Relaxed structures from a DFT study of an ordered monolayer of the alcohol C8H18O (R-OH → RO* + ½ H2, R = octyl) on bare Cu(111)

They can include metastable forms, forms that only their symmetry keeps from distorting, and reference structures, such as a clean host or a free molecule. Many lattices were held, and may come from another functional. Learned potentials proposed many of the starting structures, and made any amorphous part.

A slab (16 C, 28 Cu, 34 H and 2 O atoms), relaxed in rev-vdW-DF2 with the first 14 atoms held:
80
Lattice="-6.2938 6.5407 0 -3.7763 -2.1802 0 0 0 36" pbc="T T F"
Cu -3.776 -0.727 1
Cu -1.259 -0.727 1
Cu -5.035 1.453 1
Cu -2.518 1.453 1
Cu -8.811 3.634 1
Cu -6.294 3.634 1
Cu -3.776 3.634 1
Cu -2.518 -1.453 3.055
Cu -6.294 0.727 3.055
Cu -3.776 0.727 3.055
Cu -1.259 0.727 3.055
Cu -7.553 2.907 3.055
Cu -5.035 2.907 3.055
Cu -6.294 5.087 3.055
Cu -3.762 2.164 5.118
Cu -7.546 4.359 5.129
Cu -5.049 4.365 5.14
Cu -3.78 -2.173 5.192
Cu -5.032 -0.002 5.172
Cu -2.517 -0.012 5.158
Cu -6.268 2.187 5.158
Cu -3.773 3.625 7.131
Cu -2.487 1.467 7.205
Cu -8.806 3.627 7.189
Cu -3.773 -0.772 7.285
Cu -1.25 -0.719 7.255
Cu -5.075 1.482 7.256
Cu -6.249 3.614 7.279
O -3.753 0.81 8.648
O -7.559 4.203 8.708
H -8.155 2.484 9.712
C -7.93 3.55 9.929
C -3.693 1.207 10.022
H -3.625 2.316 10.064
H -1.583 0.82 10.181
H -8.875 4.002 10.295
H -4.641 0.914 10.519
H -5.934 3.154 10.616
H -2.614 -0.512 10.731
C -2.508 0.588 10.746
C -6.859 3.624 11.003
H -6.618 4.681 11.217
H -7.587 1.864 12.026
C -2.392 1.088 12.187
H -2.232 2.185 12.185
C -7.323 2.911 12.274
H -4.087 -1.638 12.439
H -8.263 3.377 12.631
H -3.354 0.925 12.714
H -1.456 -0.675 13.022
C -1.271 0.416 12.98
H -5.358 2.453 13.067
C -6.305 2.914 13.414
H -6.051 3.958 13.678
H -4.692 -0.132 14.355
C -1.129 0.963 14.401
H -3.211 3.296 14.4
C -6.808 2.178 14.655
H -9.144 4.702 14.688
H -2.101 0.869 14.926
H -7.795 2.586 14.943
C -3.819 -1.912 15.222
H -6.564 5.726 15.29
H -4.861 1.902 15.573
C -5.869 2.262 15.857
H -5.735 3.324 16.142
C -3.661 -1.336 16.631
H -3.418 -0.26 16.554
H -2.654 2.582 16.795
H -7.906 4.517 16.943
C -6.371 1.472 17.066
H -0.856 0.79 17.158
H -7.406 1.782 17.293
C -8.884 4.49 17.454
H -9.148 3.43 17.608
H -4.47 1.315 18.134
C -5.507 1.64 18.315
H -8.757 4.95 18.447
H -5.472 2.696 18.633
H -5.901 1.051 19.159

A slab (16 C, 28 Cu, 34 H and 2 O atoms), relaxed in rev-vdW-DF2 with the first 14 atoms held:
80
Lattice="-6.2938 6.5407 0 -3.7763 -2.1802 0 0 0 36" pbc="T T F"
Cu -3.776 -0.727 1
Cu -1.259 -0.727 1
Cu -5.035 1.453 1
Cu -2.518 1.453 1
Cu -8.811 3.634 1
Cu -6.294 3.634 1
Cu -3.776 3.634 1
Cu -2.518 -1.453 3.055
Cu -6.294 0.727 3.055
Cu -3.776 0.727 3.055
Cu -1.259 0.727 3.055
Cu -7.553 2.907 3.055
Cu -5.035 2.907 3.055
Cu -6.294 5.087 3.055
Cu -5.025 -0.011 5.124
Cu -6.303 2.183 5.125
Cu -3.777 2.21 5.143
Cu -2.53 -0.019 5.162
Cu -10.058 4.356 5.176
Cu -7.552 4.377 5.161
Cu -5.032 4.366 5.179
Cu -1.264 -0.715 7.24
Cu -5.024 1.441 7.163
Cu -2.548 1.473 7.157
Cu -6.252 3.629 7.181
Cu -8.812 3.659 7.248
Cu -3.793 -0.685 7.3
Cu -3.75 3.564 7.321
O -7.504 2.946 8.642
O -0.608 0.325 8.831
H -2.518 1.013 9.388
C -1.549 0.685 9.845
H -6.677 4.359 9.899
C -7.064 3.326 9.964
H -4.657 0.526 10.173
H -6.218 2.667 10.248
H -1.788 -0.225 10.431
H -9.067 3.76 10.569
C -4.833 -0.392 10.768
C -8.173 3.275 11.005
H -3.86 -0.685 11.202
H -4.666 4.407 11.23
H -3.019 2.415 11.437
C -2.071 2.053 11.882
H -7.475 5.048 12.009
C -7.756 4.013 12.28
H -2.32 1.092 12.374
H -5.173 1.843 12.489
H -6.836 3.56 12.698
H -9.791 4.395 12.919
C -5.374 0.857 12.95
H -4.405 0.513 13.363
C -8.832 4.072 13.367
H -3.574 3.532 13.678
H -5.239 5.239 13.774
H -2.005 -0.502 14.072
C -6.38 1.011 14.089
H -2.802 2.194 14.529
C -8.465 5.031 14.501
H -5.763 2.973 14.775
H -7.493 4.731 14.938
H -4.199 -1.15 15.171
C -5.935 1.964 15.198
C -3.217 -1.413 15.611
H -4.956 1.634 15.594
H -7.917 2.389 15.94
H -9.646 4.134 16.081
H -2.734 0.603 16.212
C -6.943 2.055 16.344
C -2.853 -0.389 16.687
H -3.343 3.222 16.75
H -1.862 -0.642 17.105
H -6.344 4.013 17.106
H -4.872 -0.023 17.436
C -6.512 2.987 17.475
C -3.875 -0.295 17.819
H -5.572 2.644 17.937
H -3.975 -1.259 18.345
H -7.276 3.037 18.267
H -3.582 0.462 18.563

A slab (16 C, 28 Cu, 34 H and 2 O atoms), relaxed in rev-vdW-DF2 with the first 14 atoms held:
80
Lattice="-6.2938 6.5407 0 -3.7763 -2.1802 0 0 0 36" pbc="T T F"
Cu -3.776 -0.727 1
Cu -1.259 -0.727 1
Cu -5.035 1.453 1
Cu -2.518 1.453 1
Cu -8.811 3.634 1
Cu -6.294 3.634 1
Cu -3.776 3.634 1
Cu -2.518 -1.453 3.055
Cu -6.294 0.727 3.055
Cu -3.776 0.727 3.055
Cu -1.259 0.727 3.055
Cu -7.553 2.907 3.055
Cu -5.035 2.907 3.055
Cu -6.294 5.087 3.055
Cu -2.525 0.001 5.143
Cu -6.292 2.186 5.122
Cu -3.765 2.168 5.13
Cu -7.547 4.35 5.133
Cu -5.048 -0.031 5.175
Cu -10.031 4.373 5.182
Cu -5.047 4.365 5.174
Cu -5.072 1.454 7.147
Cu -7.513 5.832 7.126
Cu -6.255 3.617 7.246
Cu -3.774 3.596 7.173
Cu -3.772 -0.745 7.286
Cu -2.544 1.463 7.317
Cu -8.792 3.656 7.306
O -7.476 3.549 8.822
O -3.327 0.414 8.858
H -5.339 0.873 9.311
H -7.138 5.559 9.367
C -4.358 0.673 9.819
C -7.193 4.537 9.825
H -3.974 2.768 10.182
H -6.186 4.332 10.238
H -4.517 -0.258 10.402
H -9.219 4.776 10.478
C -4.062 1.826 10.762
C -8.231 4.57 10.929
H -3.086 1.654 11.251
H -6.128 2.172 11.318
H -8.289 3.573 11.403
H -1.509 0.074 11.459
C -5.167 1.946 11.818
C -1.594 -0.905 11.97
H -5.305 0.961 12.305
H -4.789 3.986 12.433
H -6.887 5.427 12.395
H -3.61 -0.579 12.687
C -4.891 2.988 12.899
C -2.609 -0.794 13.105
H -3.914 2.774 13.372
H -6.951 3.26 13.514
H -2.16 1.255 13.628
H -8.993 4.766 13.612
C -5.972 3.038 13.979
C -2.246 0.274 14.136
H -6.077 2.033 14.433
H -1.241 0.061 14.547
H -5.595 5.065 14.633
H -4.258 0.582 14.874
C -5.687 4.056 15.082
C -3.249 0.386 15.284
H -4.702 3.84 15.534
H -7.733 4.323 15.725
H -3.317 -0.591 15.802
H -2.833 2.445 15.78
C -6.752 4.09 16.177
C -2.892 1.47 16.301
H -6.855 3.079 16.613
H -1.878 1.277 16.695
H -6.36 6.117 16.886
H -4.901 1.778 17.104
C -6.448 5.094 17.289
C -3.879 1.569 17.462
H -5.497 4.854 17.793
H -3.915 0.627 18.034
H -7.241 5.103 18.053
H -3.598 2.373 18.162

A slab (8 C, 16 Cu, 17 H and 1 O atoms), relaxed in rev-vdW-DF2 with the first 8 atoms held:
42
Lattice="5.035 0 0 2.5175 4.3604 0 0 0 36" pbc="T T F"
Cu 2.518 1.453 1
Cu 5.035 1.453 1
Cu 3.776 3.634 1
Cu 6.294 3.634 1
Cu 1.259 0.727 3.055
Cu 3.776 0.727 3.055
Cu 2.518 2.907 3.055
Cu 5.035 2.907 3.055
Cu 1.271 2.186 5.124
Cu 3.768 2.182 5.11
Cu 2.517 4.351 5.11
Cu 2.523 0.002 5.194
Cu 5.035 1.454 7.101
Cu 3.802 3.643 7.203
Cu 2.515 1.413 7.264
Cu 6.263 3.657 7.255
O 2.54 2.929 8.635
H 4.671 2.073 9.878
C 2.807 3.126 10.026
H 3.21 4.148 10.162
H 3.343 1.098 10.544
C 3.801 2.107 10.566
H 1.852 3.067 10.588
H 1.045 1.289 11.928
H 4.761 3.458 11.949
C 4.265 2.468 11.978
C 5.218 1.453 12.604
H 3.385 2.594 12.639
H 4.71 0.472 12.688
H 6.244 2.863 13.881
H 2.499 0.693 13.959
C 5.728 1.887 13.978
C 1.638 0.881 14.631
H 4.867 2.07 14.648
H 3.639 4.267 14.733
H 2.676 2.297 15.892
H 3.961 0.108 16.009
C 2.152 1.328 16
C 3.086 0.309 16.649
H 1.292 1.523 16.666
H 5.087 3.708 16.811
H 3.456 0.658 17.626

A slab (8 C, 16 Cu, 17 H and 1 O atoms), relaxed in rev-vdW-DF2 with the first 8 atoms held:
42
Lattice="-2.5175 4.3604 0 -3.7763 -2.1802 0 0 0 36" pbc="T T F"
Cu -3.776 -0.727 1
Cu -1.259 -0.727 1
Cu -5.035 1.453 1
Cu -2.518 1.453 1
Cu -2.517 -1.454 3.055
Cu -3.776 0.727 3.055
Cu -1.259 0.727 3.055
Cu -2.517 2.907 3.055
Cu -2.516 0.018 5.13
Cu -3.76 2.178 5.126
Cu -3.743 -2.158 5.165
Cu -5.032 0.003 5.161
Cu -1.242 -0.713 7.145
Cu -5.058 1.493 7.243
Cu -2.478 1.48 7.228
Cu -3.762 -0.767 7.261
O -3.764 0.742 8.638
H -4.119 -1.418 10.076
C -3.973 0.719 10.055
H -5.04 0.938 10.256
H -2.52 -0.803 10.545
H -3.374 1.531 10.518
C -3.607 -0.628 10.662
C -4.021 -0.721 12.132
H -1.329 1.67 12.213
H -2.941 3.664 12.158
H -3.514 0.072 12.717
C -3.733 -2.079 12.772
H -5.162 2.084 12.754
C -0.475 -0.002 14.207
H -1.564 0.197 14.214
H -3.172 2.202 14.254
H -3.794 -1.379 14.818
H -1.633 2.811 14.877
C -2.723 3.008 14.869
C -3.268 2.916 16.295
H -4.356 3.113 16.279
H -3.444 0.743 16.373
H -2.822 3.723 16.906
H -1.92 1.369 17.04
C -3.001 1.567 16.959
H -3.428 1.522 17.973

A slab (8 C, 16 Cu, 17 H and 1 O atoms), relaxed in rev-vdW-DF2 with the first 8 atoms held:
42
Lattice="5.035 0 0 2.5175 4.3604 0 0 0 36" pbc="T T F"
Cu 2.518 1.453 1
Cu 5.035 1.453 1
Cu 3.776 3.634 1
Cu 6.294 3.634 1
Cu 1.259 0.727 3.055
Cu 3.776 0.727 3.055
Cu 2.518 2.907 3.055
Cu 5.035 2.907 3.055
Cu 2.525 0.003 5.137
Cu 5.018 0.004 5.137
Cu 3.77 2.169 5.131
Cu 6.291 2.182 5.122
Cu 3.773 3.634 7.122
Cu 2.54 1.438 7.226
Cu 5.011 1.45 7.211
Cu 6.295 3.666 7.259
O 1.258 2.123 8.661
H 3.111 0.859 10.014
C 1.171 1.768 10.045
H 0.577 0.835 10.133
H 5.653 2.565 10.584
C 2.541 1.545 10.672
H 3.103 2.5 10.692
H 1.84 0.007 12.012
C 2.426 0.945 12.075
H 6.887 4.357 12.065
C 3.769 0.641 12.736
H 1.841 1.622 12.728
H 4.348 1.579 12.853
H 5.557 3.381 13.964
H 3.042 3.358 14.111
C 6.136 4.317 14.094
H 3.007 0.595 14.762
C 2.427 3.994 14.779
H 0.489 0.567 14.919
H 1.68 2.361 15.979
C 2.255 3.295 16.128
H 4.217 2.341 16.176
C 3.581 2.977 16.814
H 6.671 3.928 16.789
H 4.147 3.899 17.027
H 3.429 2.45 17.77

A slab (8 C, 20 Cu, 17 H and 1 O atoms), relaxed in rev-vdW-DF2 with the first 10 atoms held:
46
Lattice="-5.035 4.3604 0 -3.7763 -2.1802 0 0 0 36" pbc="T T F"
Cu -3.776 -0.727 1
Cu -1.259 -0.727 1
Cu -7.552 1.453 1
Cu -5.035 1.453 1
Cu -2.518 1.453 1
Cu -2.518 -1.453 3.055
Cu -6.294 0.727 3.055
Cu -3.776 0.727 3.055
Cu -1.259 0.727 3.055
Cu -5.035 2.907 3.055
Cu -5.036 -0.029 5.132
Cu -3.759 2.149 5.139
Cu -6.298 2.182 5.145
Cu -5.047 4.343 5.138
Cu -2.522 -0.025 5.192
Cu -3.757 -0.734 7.217
Cu -7.545 1.424 7.186
Cu -5.038 1.45 7.177
Cu -2.575 1.48 7.272
Cu -6.285 3.535 7.308
O -1.255 0.732 8.633
H -4.388 0.814 9.835
H -6.133 0.556 9.976
C -1.189 0.938 10.05
H -3.983 -1.607 10.415
C -5.155 0.23 10.385
H -1.975 0.323 10.535
H -4.527 2.628 11.603
H -6.269 2.354 11.713
C -5.082 0.554 11.875
C -5.297 2.044 12.146
H -4.101 0.24 12.284
H -5.844 -0.033 12.425
H -8.515 2.312 13.362
H -1.443 -0.17 13.461
C -5.264 2.408 13.629
C -5.503 3.893 13.897
H -4.287 2.11 14.06
H -6.026 1.812 14.169
H -3.713 -0.179 15.148
H -5.459 -0.496 15.242
C -0.446 -0.107 15.382
C -4.477 -0.804 15.64
H -8.28 1.782 15.812
H -6.239 3.647 15.913
H -4.462 -0.567 16.715

A slab (8 C, 20 Cu, 17 H and 1 O atoms), relaxed in rev-vdW-DF2 with the first 10 atoms held:
46
Lattice="-5.035 4.3604 0 -3.7763 -2.1802 0 0 0 36" pbc="T T F"
Cu -3.776 -0.727 1
Cu -1.259 -0.727 1
Cu -7.552 1.453 1
Cu -5.035 1.453 1
Cu -2.518 1.453 1
Cu -2.518 -1.453 3.055
Cu -6.294 0.727 3.055
Cu -3.776 0.727 3.055
Cu -1.259 0.727 3.055
Cu -5.035 2.907 3.055
Cu -6.297 2.176 5.125
Cu -3.773 2.161 5.109
Cu -5.017 -0.031 5.158
Cu -2.525 -0.029 5.157
Cu -0.03 -0.015 5.186
Cu -7.55 1.39 7.15
Cu -5.023 1.439 7.187
Cu -2.509 1.479 7.192
Cu -3.795 -0.71 7.324
Cu -6.278 3.598 7.295
O -2.48 -0.779 8.854
H -8.062 1.598 9.286
H -5.559 1.96 9.634
C -7.631 2.501 9.79
C -6.317 2.095 10.435
H -2.96 2.159 10.492
H -3.339 -1.57 10.56
H -5.948 2.904 11.091
C -6.462 0.782 11.206
H -4.355 0.298 11.255
H -3.531 3.041 11.918
C -5.202 0.366 11.964
H -1.837 0.427 11.962
H -4.929 1.155 12.691
C -1.598 1.218 12.701
H -3.27 -1.457 12.867
H -2.479 1.282 13.366
C -4.157 -1.383 13.524
H -5.895 3.053 13.519
H -3.919 -0.59 14.26
C -5.617 3.83 14.255
H -7.291 1.069 14.389
H -1.448 -0.441 14.935
C -4.393 3.367 15.046
H -4.576 2.398 15.538
H -7.9 1.915 15.828

A slab (8 C, 20 Cu, 17 H and 1 O atoms), relaxed in rev-vdW-DF2 with the first 10 atoms held:
46
Lattice="-5.035 4.3604 0 -3.7763 -2.1802 0 0 0 36" pbc="T T F"
Cu -3.776 -0.727 1
Cu -1.259 -0.727 1
Cu -7.552 1.453 1
Cu -5.035 1.453 1
Cu -2.518 1.453 1
Cu -2.518 -1.453 3.055
Cu -6.294 0.727 3.055
Cu -3.776 0.727 3.055
Cu -1.259 0.727 3.055
Cu -5.035 2.907 3.055
Cu -5.02 -0.034 5.145
Cu -2.523 -0.033 5.139
Cu -6.304 2.164 5.132
Cu -3.779 2.18 5.14
Cu -5.044 4.338 5.191
Cu -5.021 1.418 7.179
Cu -2.519 1.44 7.185
Cu -6.269 3.621 7.226
Cu -3.832 -0.704 7.311
Cu -7.544 1.363 7.263
O -7.515 2.867 8.645
H -5.927 1.137 9.778
C -7.297 2.76 10.061
H -3.811 2.813 10.126
H -1.523 -0.833 10.369
C -6.806 1.365 10.417
H -3.213 -1.375 10.585
H -5.189 -0.55 11.464
C -6.428 1.169 11.883
H -3.071 1.227 11.923
H -5.603 1.857 12.152
C -2.228 1.906 12.163
H -7.279 1.439 12.538
H -0.566 -0.081 13.162
C -5.545 -0.517 13.598
H -2.227 -0.453 13.638
H -4.688 0.146 13.827
C -1.37 0.213 13.866
H -2.573 1.956 14.3
H -4.74 2.555 14.872
C -0.902 -0.032 15.3
H -6.396 2.196 15.399
H -3.822 -1.547 15.519
C -5.542 2.875 15.558
H -1.704 0.267 16
H -5.181 2.726 16.588
